Relaxed structures from a DFT study of randomly placed Al atoms on Ru sites in Ru (P63/mmc); 3.1 per 100 lattice sites

They can include metastable forms, forms that only their symmetry keeps from distorting, and reference structures, such as a clean host or a free molecule. Many lattices were held, and may come from another functional. Learned potentials proposed many of the starting structures, and made any amorphous part.

A periodic cell (6 Al and 186 Ru atoms), relaxed in PBEsol with the lattice free:
192
Lattice="5.3725 -9.3058 -8.4969 10.7414 0.0014 8.4931 -5.3704 -9.2994 8.4911" pbc="T T T"
Ru 5.375 -10.848 -5.351
Ru 4.034 -8.533 -5.311
Ru 6.723 -8.535 -5.345
Ru 2.689 -12.404 -3.202
Ru 5.365 -12.434 -3.192
Ru 4.009 -10.071 -3.186
Al 6.716 -10.115 -3.209
Ru 9.42 -10.068 -3.17
Ru 2.689 -7.753 -3.205
Ru 5.367 -7.756 -3.214
Ru 8.058 -7.75 -3.208
Ru 4.035 -5.446 -3.193
Ru 2.694 -15.499 -1.079
Ru 1.342 -13.183 -1.065
Ru 4.033 -13.165 -1.057
Ru 6.716 -13.172 -1.076
Ru 2.687 -10.854 -1.061
Ru 10.743 -10.855 -1.076
Ru 1.359 -8.525 -1.101
Ru 3.999 -8.527 -1.072
Ru 9.419 -8.535 -1.058
Ru 12.076 -8.52 -1.059
Ru 2.708 -6.221 -1.065
Ru 5.372 -6.176 -1.061
Ru 8.066 -6.17 -1.052
Al 1.347 -3.873 -1.061
Ru 4.052 -3.9 -1.083
Ru 5.366 -10.854 -1.04
Ru 8.065 -10.854 -1.03
Al 6.711 -8.495 -1.027
Ru -0.002 -17.052 1.047
Ru 2.693 -17.05 1.044
Ru 5.37 -3.099 1.028
Ru 1.35 -14.731 1.069
Ru 4.029 -14.727 1.055
Ru 6.718 -14.73 1.056
Ru 0.004 -12.406 1.054
Ru 2.679 -12.392 1.06
Ru 5.373 -12.405 1.069
Ru 8.057 -12.406 1.063
Ru 10.736 -12.403 1.065
Ru 1.346 -10.097 1.06
Ru 4.031 -10.073 1.058
Ru 6.715 -10.081 1.095
Ru 9.402 -10.076 1.051
Ru 12.082 -10.075 1.064
Ru 14.767 -10.072 1.061
Al 0.001 -7.756 1.065
Ru 10.743 -7.758 1.065
Ru 13.431 -7.754 1.055
Ru 2.703 -7.748 1.069
Ru 5.351 -7.749 1.105
Ru 8.066 -7.744 1.101
Ru 1.36 -5.416 1.076
Ru 4.023 -5.426 1.059
Ru 6.721 -5.438 1.051
Ru 9.403 -5.43 1.057
Ru -0.01 -3.108 1.092
Ru 2.691 -3.117 1.091
Ru 1.345 -0.774 1.072
Ru 6.731 -3.906 3.145
Ru 9.4 -3.877 3.145
Ru 4.028 -17.807 3.18
Ru 0.003 -15.501 3.173
Ru 2.692 -15.511 3.169
Ru 5.373 -15.499 3.184
Ru 8.052 -15.513 3.181
Ru -1.34 -13.181 3.175
Ru 1.346 -13.178 3.181
Ru 4.027 -13.181 3.179
Ru 6.716 -13.174 3.17
Ru 9.399 -13.177 3.183
Ru 12.083 -13.179 3.188
Ru 0 -10.851 3.19
Ru 5.366 -10.857 3.194
Ru 8.064 -10.856 3.196
Ru 13.426 -10.855 3.179
Ru 2.687 -10.85 3.181
Ru 10.742 -10.849 3.175
Ru -1.348 -8.527 3.21
Ru 1.344 -8.527 3.214
Ru 4.026 -8.534 3.199
Ru 6.71 -8.528 3.164
Ru 9.408 -8.534 3.192
Ru 12.084 -8.53 3.181
Ru -0.003 -6.201 3.221
Ru 2.691 -6.195 3.188
Ru 5.367 -6.195 3.194
Ru 8.05 -6.183 3.204
Ru 10.744 -6.209 3.172
Ru 13.431 -6.203 3.179
Ru -1.354 -3.875 3.189
Ru 1.344 -3.875 3.168
Ru 4.024 -3.89 3.187
Ru 2.685 -1.56 3.157
Al 5.384 -1.555 3.177
Ru 5.378 -17.067 5.298
Ru 8.062 -17.055 5.308
Ru 1.346 -14.737 5.299
Ru 4.021 -14.737 5.299
Ru 6.719 -14.723 5.304
Ru 9.398 -14.726 5.303
Ru 12.087 -14.729 5.304
Ru -2.693 -12.401 5.284
Ru 0.004 -12.4 5.289
Ru 2.687 -12.402 5.317
Ru 5.368 -12.402 5.303
Ru 8.058 -12.405 5.306
Ru 10.74 -12.403 5.31
Ru -1.337 -10.085 5.306
Ru 1.342 -10.084 5.311
Ru 4.031 -10.081 5.294
Ru 6.708 -10.081 5.307
Ru 9.4 -10.083 5.296
Ru 12.098 -10.087 5.302
Ru -0.007 -7.755 5.298
Ru 2.689 -7.751 5.317
Ru 8.054 -7.754 5.293
Ru -2.688 -7.743 5.305
Ru 5.375 -7.741 5.31
Ru 10.739 -7.744 5.324
Ru -1.341 -5.409 5.313
Ru 1.342 -5.427 5.318
Ru 4.022 -5.414 5.308
Ru 6.714 -5.449 5.307
Ru 9.4 -5.448 5.302
Ru 12.083 -5.427 5.266
Ru 2.704 -3.137 5.302
Ru 5.338 -3.099 5.344
Al 8.046 -3.092 5.299
Ru 10.754 -3.088 5.287
Ru 6.688 -0.748 5.342
Ru 9.411 -17.838 7.436
Ru 5.37 -15.506 7.42
Ru 8.061 -15.498 7.423
Ru 10.742 -15.501 7.424
Ru 1.335 -13.177 7.418
Ru 4.024 -13.188 7.424
Ru 6.719 -13.177 7.437
Ru 9.401 -13.177 7.42
Ru -0.003 -10.851 7.445
Ru 2.695 -10.851 7.421
Ru 5.371 -10.851 7.44
Ru -2.684 -10.832 7.418
Ru 8.059 -10.85 7.428
Ru 10.74 -10.849 7.427
Ru -4.028 -8.522 7.436
Ru -1.348 -8.533 7.428
Ru 1.344 -8.518 7.419
Ru 4.032 -8.524 7.435
Ru 6.709 -8.528 7.414
Ru 9.4 -8.516 7.401
Ru -0.001 -6.199 7.441
Ru 2.684 -6.202 7.428
Ru 5.363 -6.202 7.435
Ru 8.058 -6.201 7.433
Ru 10.723 -6.208 7.413
Ru 4.016 -3.866 7.446
Ru 9.379 -3.884 7.442
Ru 10.733 -1.522 7.43
Ru 6.728 -3.886 7.462
Ru 8.063 -1.544 7.465
Ru 6.719 -14.727 9.546
Ru 5.373 -12.401 9.536
Ru 8.063 -12.388 9.549
Ru -1.339 -10.076 9.519
Ru 1.346 -10.067 9.521
Ru 4.031 -10.074 9.54
Ru 9.396 -10.095 9.544
Ru -0.002 -7.749 9.543
Ru 8.06 -3.106 9.535
Ru 9.396 -14.73 9.555
Ru 2.685 -12.403 9.565
Ru 6.717 -10.078 9.567
Ru 5.385 -7.751 9.556
Ru 2.688 -7.745 9.551
Ru 8.036 -7.742 9.553
Ru 4.022 -5.422 9.555
Ru 6.71 -5.428 9.564
Ru 9.377 -5.411 9.558
Ru 2.718 -10.851 11.642
Ru 6.721 -13.175 11.69
Ru 5.356 -10.846 11.671
Ru 8.06 -10.849 11.667
Ru 1.348 -8.501 11.669
Ru 4.028 -8.52 11.671
Ru 6.714 -8.525 11.673
Ru 5.372 -6.199 11.682
Ru 8.057 -6.199 11.668
Ru 4.044 -10.056 13.794
Ru 6.713 -10.077 13.805
Ru 5.364 -7.758 13.791

A periodic cell (6 Al and 186 Ru atoms), relaxed in PBEsol with the lattice free:
192
Lattice="-8.0523 9.3002 -4.2519 -2.6841 4.6431 12.7406 10.74 9.3012 -0.0047" pbc="T T T"
Ru -6.714 8.521 -3.19
Ru -5.368 10.847 -3.18
Ru -2.692 10.863 -3.198
Ru -4.022 13.143 -3.183
Ru -1.345 13.182 -3.182
Ru -0.013 15.491 -3.192
Ru 2.684 15.506 -3.184
Ru 1.349 17.826 -3.202
Ru -4.023 5.424 -1.077
Ru -1.347 5.423 -1.063
Ru 1.335 5.418 -1.079
Ru -0.027 7.74 -1.058
Ru -2.668 7.753 -1.079
Al 2.655 7.767 -1.07
Ru -6.708 10.081 -1.076
Ru -4.027 10.079 -1.072
Ru -1.339 10.069 -1.066
Ru 1.339 10.106 -1.071
Ru 4.028 10.076 -1.062
Ru 6.716 10.073 -1.077
Ru -5.364 12.4 -1.065
Ru -2.681 12.397 -1.062
Ru 0.002 12.387 -1.067
Ru 2.681 12.397 -1.071
Ru 8.061 12.397 -1.088
Ru -1.337 14.727 -1.061
Ru 1.343 14.728 -1.074
Ru 4.027 14.733 -1.089
Ru 2.687 17.046 -1.084
Ru -0.001 17.054 -1.107
Ru -5.369 7.747 -1.048
Ru 5.367 12.387 -1.048
Ru 5.385 6.2 1.049
Ru -6.729 8.519 1.022
Ru -4.024 8.523 1.023
Ru 5.354 10.834 1.021
Ru 4.026 13.178 1.015
Ru 6.711 13.173 1.019
Ru 2.687 15.5 1.048
Ru 5.369 15.49 1.021
Ru 1.361 17.832 1.048
Ru 0 1.563 1.056
Ru 1.337 3.841 1.072
Ru -1.34 3.875 1.062
Ru -2.679 6.199 1.06
Ru -0.023 6.206 1.058
Al 2.681 6.158 1.1
Ru -1.347 8.52 1.063
Ru 1.329 8.529 1.089
Ru 4.015 8.514 1.072
Ru 6.711 8.531 1.08
Ru -8.054 10.846 1.054
Ru -5.366 10.846 1.062
Ru -2.691 10.848 1.055
Ru 0.01 10.837 1.058
Ru 2.68 10.838 1.051
Ru 8.054 10.854 1.054
Ru -6.712 13.166 1.067
Ru -4.02 13.175 1.068
Ru -1.338 13.172 1.051
Ru 1.333 13.187 1.058
Ru -2.679 15.475 1.065
Ru 0.005 15.474 1.05
Al -1.34 17.819 1.06
Ru -0.013 3.095 3.189
Ru -4.019 5.433 3.186
Ru -1.34 5.425 3.188
Ru 1.336 5.415 3.226
Ru 4.031 5.412 3.226
Ru -2.669 7.731 3.188
Ru -0.01 7.741 3.186
Ru 5.367 7.749 3.151
Al -5.368 7.762 3.177
Ru 2.688 7.754 3.22
Ru -6.71 10.096 3.183
Ru -4.02 10.096 3.183
Ru -1.347 10.071 3.176
Ru 1.343 10.079 3.193
Ru 4.006 10.055 3.189
Ru 6.735 10.067 3.153
Ru 9.396 10.077 3.18
Ru -8.044 12.384 3.193
Ru -5.365 12.396 3.172
Ru -2.686 12.384 3.183
Ru 0.017 12.399 3.186
Ru 2.676 12.397 3.17
Al 5.373 12.387 3.166
Ru 8.067 12.404 3.17
Ru -4.02 14.724 3.184
Ru -1.34 14.725 3.184
Ru 1.347 14.717 3.181
Ru 4.023 14.733 3.183
Ru -2.683 17.039 3.201
Ru 0.022 17.05 3.21
Ru 2.677 17.031 3.183
Ru 1.35 19.369 3.171
Ru -1.347 3.862 5.319
Ru -2.681 6.2 5.307
Ru -0.005 6.199 5.322
Ru 2.684 6.199 5.293
Ru -4.022 8.523 5.341
Ru -1.342 8.52 5.304
Ru 1.349 8.525 5.321
Ru 4.008 8.524 5.319
Ru -8.054 10.846 5.303
Ru -5.365 10.846 5.304
Ru -2.682 10.847 5.32
Ru -0.002 10.841 5.299
Ru 2.687 10.837 5.278
Ru 5.35 10.851 5.329
Ru 8.075 10.864 5.303
Ru -9.392 13.173 5.305
Ru -6.709 13.173 5.307
Ru -4.028 13.172 5.308
Ru -1.345 13.176 5.286
Ru 1.344 13.171 5.319
Ru 4.042 13.163 5.329
Ru 6.718 13.171 5.335
Ru -5.364 15.494 5.291
Ru -2.685 15.491 5.318
Ru -0.007 15.497 5.301
Ru 2.696 15.502 5.284
Ru 5.369 15.494 5.337
Ru -4.032 17.831 5.315
Ru -1.339 17.821 5.283
Ru 1.348 17.827 5.307
Ru 4.033 17.826 5.328
Ru 0.009 20.149 5.301
Ru -1.339 5.425 7.432
Ru 1.341 5.425 7.435
Ru -5.368 7.747 7.409
Ru -2.675 7.745 7.441
Ru 0.004 7.744 7.439
Ru 2.689 7.744 7.431
Ru -6.709 10.077 7.429
Ru -4.025 10.078 7.441
Ru -1.341 10.074 7.416
Ru 1.347 10.077 7.432
Ru 4.032 10.066 7.433
Ru -8.051 12.398 7.442
Ru -5.371 12.397 7.422
Ru -2.684 12.393 7.418
Ru 0 12.394 7.389
Ru 2.694 12.392 7.394
Ru 5.377 12.396 7.407
Ru 8.063 12.399 7.441
Ru -6.705 14.719 7.427
Ru -4.027 14.721 7.43
Ru -1.333 14.726 7.417
Ru 1.352 14.734 7.376
Ru 4.024 14.726 7.432
Ru 6.725 14.724 7.443
Ru -2.679 17.046 7.42
Ru 0 17.048 7.416
Ru 2.687 17.048 7.437
Ru -5.374 17.058 7.425
Ru -1.335 19.373 7.43
Ru 1.342 19.375 7.409
Ru 0.007 21.697 7.418
Ru 6.72 10.075 7.467
Ru -1.331 8.531 9.545
Ru -5.372 10.846 9.548
Ru 0.007 10.848 9.527
Ru 2.691 10.827 9.54
Ru -4.011 13.167 9.544
Ru -1.349 13.182 9.515
Al 1.378 13.193 9.508
Ru -2.684 15.494 9.546
Ru 2.714 15.516 9.531
Ru 5.375 15.499 9.548
Ru -1.332 17.81 9.541
Ru 1.338 17.814 9.549
Ru 4.023 17.812 9.546
Ru -2.679 6.2 9.551
Ru -0.001 6.194 9.567
Ru -4.025 8.52 9.552
Ru 1.343 8.516 9.552
Ru -8.052 10.845 9.556
Ru -2.677 10.852 9.558
Ru 5.361 10.855 9.553
Ru -6.708 13.165 9.552
Ru 4.059 13.182 9.552
Ru 6.698 13.169 9.553
Ru -0.016 15.515 9.556
Ru 1.351 10.066 11.649
Ru -1.344 5.42 11.674
Ru -2.674 7.755 11.675
Ru 0.001 7.75 11.684
Ru 4.036 10.071 11.679
Ru 2.697 12.389 11.7
Ru 5.359 12.395 11.667
Ru 6.717 14.721 11.694

A periodic cell (6 Al and 186 Ru atoms), relaxed in PBEsol with the lattice free:
192
Lattice="1.3422 -2.3273 12.7361 -12.0838 -6.9746 0.0017 6.7131 -11.623 -4.2431" pbc="T T T"
Ru -5.368 -17.048 -3.202
Ru -2.683 -17.046 -3.177
Ru -4.026 -14.72 -3.171
Ru -1.349 -14.724 -3.187
Ru 1.348 -14.735 -3.165
Ru -0.007 -12.393 -3.202
Ru 2.682 -12.395 -3.214
Ru 5.372 -12.402 -3.21
Ru 4.027 -10.072 -3.157
Ru -4.028 -17.826 -1.061
Ru -5.374 -15.505 -1.056
Ru -2.687 -15.494 -1.07
Ru 0.006 -15.511 -1.082
Ru -6.711 -13.171 -1.059
Ru -4.029 -13.172 -1.059
Ru -1.328 -13.172 -1.059
Ru 1.306 -13.171 -1.092
Al 4.026 -13.168 -1.064
Ru -8.054 -10.85 -1.056
Ru -0.005 -10.85 -1.065
Ru -5.369 -10.85 -1.063
Ru -2.688 -10.839 -1.065
Ru 2.668 -10.82 -1.098
Ru 5.385 -10.822 -1.077
Ru -6.713 -8.526 -1.065
Ru -4.027 -8.529 -1.092
Ru -1.339 -8.525 -1.103
Ru 1.354 -8.537 -1.061
Ru 4.033 -8.521 -1.089
Ru -2.682 -6.191 -1.093
Ru -0.001 -6.194 -1.066
Ru 2.684 -6.194 -1.062
Ru 1.344 -3.876 -1.055
Ru -5.35 -17.033 1.049
Ru -4.024 -10.077 1.045
Ru -5.379 -7.746 1.047
Al -2.661 -7.735 1.031
Ru -2.681 -3.105 1.029
Ru -2.696 -17.043 1.058
Ru -6.697 -14.712 1.068
Ru -4.016 -14.726 1.067
Ru -1.354 -14.715 1.063
Al 1.359 -14.708 1.071
Ru -8.057 -12.406 1.062
Ru -5.376 -12.399 1.064
Ru -2.684 -12.399 1.058
Ru -0.026 -12.369 1.061
Ru 2.692 -12.402 1.089
Ru 5.384 -12.432 1.089
Ru -9.398 -10.07 1.059
Ru -6.711 -10.07 1.068
Ru -1.323 -10.111 1.071
Ru 1.311 -10.063 1.065
Al 4.025 -10.093 1.069
Ru -10.735 -7.759 1.08
Ru -8.045 -7.755 1.058
Ru 0.023 -7.734 1.054
Ru 2.656 -7.739 1.058
Ru -6.718 -5.426 1.053
Ru -4.043 -5.415 1.053
Ru -1.319 -5.407 1.052
Ru 1.352 -5.436 1.064
Ru -0.007 -3.107 1.057
Ru -4.026 -17.821 3.16
Ru -1.344 -17.821 3.193
Ru -5.372 -15.499 3.185
Ru -2.685 -15.499 3.186
Ru -0.002 -15.5 3.218
Ru 2.685 -15.503 3.211
Ru -6.707 -13.166 3.187
Ru -4.026 -13.172 3.19
Ru -1.35 -13.168 3.19
Ru 1.337 -13.167 3.219
Ru 4.026 -13.171 3.163
Ru 6.719 -13.169 3.164
Ru -8.056 -10.853 3.184
Ru -5.393 -10.871 3.188
Ru -2.67 -10.863 3.187
Ru -0.004 -10.848 3.193
Ru 2.682 -10.848 3.216
Ru 5.375 -10.845 3.221
Ru -9.397 -8.524 3.186
Ru -6.739 -8.537 3.192
Al -4.061 -8.539 3.219
Ru -1.342 -8.531 3.209
Ru 1.329 -8.522 3.188
Ru 4.024 -8.52 3.208
Ru -8.05 -6.199 3.195
Ru -5.373 -6.157 3.178
Ru -2.684 -6.194 3.201
Ru -0.012 -6.191 3.177
Ru 2.689 -6.204 3.189
Ru -4.041 -3.893 3.158
Ru -1.329 -3.904 3.186
Ru 1.343 -3.874 3.196
Ru 0.023 -1.564 3.173
Al -4.025 -19.375 5.313
Ru -0.001 -17.052 5.317
Ru -5.386 -17.039 5.316
Ru -2.671 -17.034 5.316
Ru -6.706 -14.734 5.317
Ru -4.032 -14.732 5.309
Ru -1.355 -14.733 5.319
Ru 1.341 -14.721 5.284
Ru 4.033 -14.722 5.307
Ru -8.059 -12.403 5.307
Ru -5.373 -12.402 5.313
Ru -2.683 -12.398 5.306
Ru -0.009 -12.396 5.314
Ru 2.7 -12.405 5.316
Ru 5.346 -12.398 5.324
Ru -9.395 -10.081 5.305
Ru -6.714 -10.081 5.306
Ru -4.035 -10.09 5.343
Ru -1.35 -10.079 5.322
Ru 1.33 -10.073 5.314
Ru 4.026 -10.073 5.285
Ru -10.738 -7.753 5.33
Ru -8.048 -7.739 5.305
Ru -5.38 -7.749 5.348
Ru -2.695 -7.735 5.341
Ru 0.002 -7.747 5.31
Ru 2.676 -7.748 5.314
Ru -4.028 -5.456 5.319
Ru -6.715 -5.443 5.318
Ru -1.34 -5.431 5.314
Ru 1.345 -5.431 5.308
Ru -2.653 -3.099 5.336
Ru -0.02 -3.09 5.291
Ru -1.344 -17.826 7.431
Ru -5.373 -15.495 7.427
Ru -2.687 -15.497 7.44
Ru 0.002 -15.502 7.441
Ru 2.68 -15.502 7.425
Ru -6.715 -13.175 7.436
Ru -4.03 -13.177 7.428
Ru -1.34 -13.178 7.429
Ru 1.344 -13.177 7.429
Ru 4.026 -13.168 7.412
Ru -8.053 -10.853 7.427
Ru -5.374 -10.856 7.439
Ru -2.678 -10.854 7.442
Ru -0.002 -10.85 7.433
Ru 2.689 -10.851 7.437
Ru 5.37 -10.857 7.432
Ru -9.392 -8.533 7.404
Ru -6.717 -8.529 7.44
Ru -4.029 -8.524 7.425
Ru -1.337 -8.529 7.438
Ru 1.343 -8.526 7.431
Ru 4.026 -8.523 7.427
Ru -5.372 -6.192 7.437
Ru -2.681 -6.194 7.437
Ru 0.002 -6.201 7.409
Ru 2.686 -6.201 7.432
Ru 1.34 -3.873 7.424
Ru -4.031 -17.823 7.471
Ru 6.713 -13.172 7.459
Ru -1.337 -3.88 7.451
Ru -2.69 -12.408 9.545
Ru -0.003 -12.407 9.546
Ru -6.718 -10.078 9.544
Ru -4.032 -10.074 9.545
Ru 1.35 -10.071 9.55
Ru 4.025 -10.071 9.528
Ru -2.695 -7.749 9.537
Ru 0.002 -7.749 9.545
Ru -0.005 -3.126 9.545
Ru -5.376 -17.046 9.558
Ru -6.715 -14.727 9.562
Ru -4.031 -14.729 9.55
Ru -1.343 -14.727 9.565
Ru -8.062 -12.391 9.553
Ru -5.37 -12.404 9.569
Ru 2.675 -12.399 9.554
Ru -9.395 -10.103 9.559
Ru -1.346 -10.074 9.562
Ru 2.682 -7.756 9.557
Ru -8.038 -7.743 9.556
Ru -5.381 -7.75 9.552
Ru -4.026 -5.435 9.566
Ru -1.34 -5.416 9.556
Ru 1.341 -5.428 9.557
Ru -8.051 -10.85 11.672
Ru -9.394 -8.531 11.707
Ru -6.71 -8.531 11.681
Ru -4.024 -8.52 11.675
Ru -5.365 -6.198 11.675
Ru -2.691 -6.204 11.673
Ru 0.009 -6.2 11.663
Ru -1.343 -3.875 11.705
Ru 1.352 -3.879 11.663
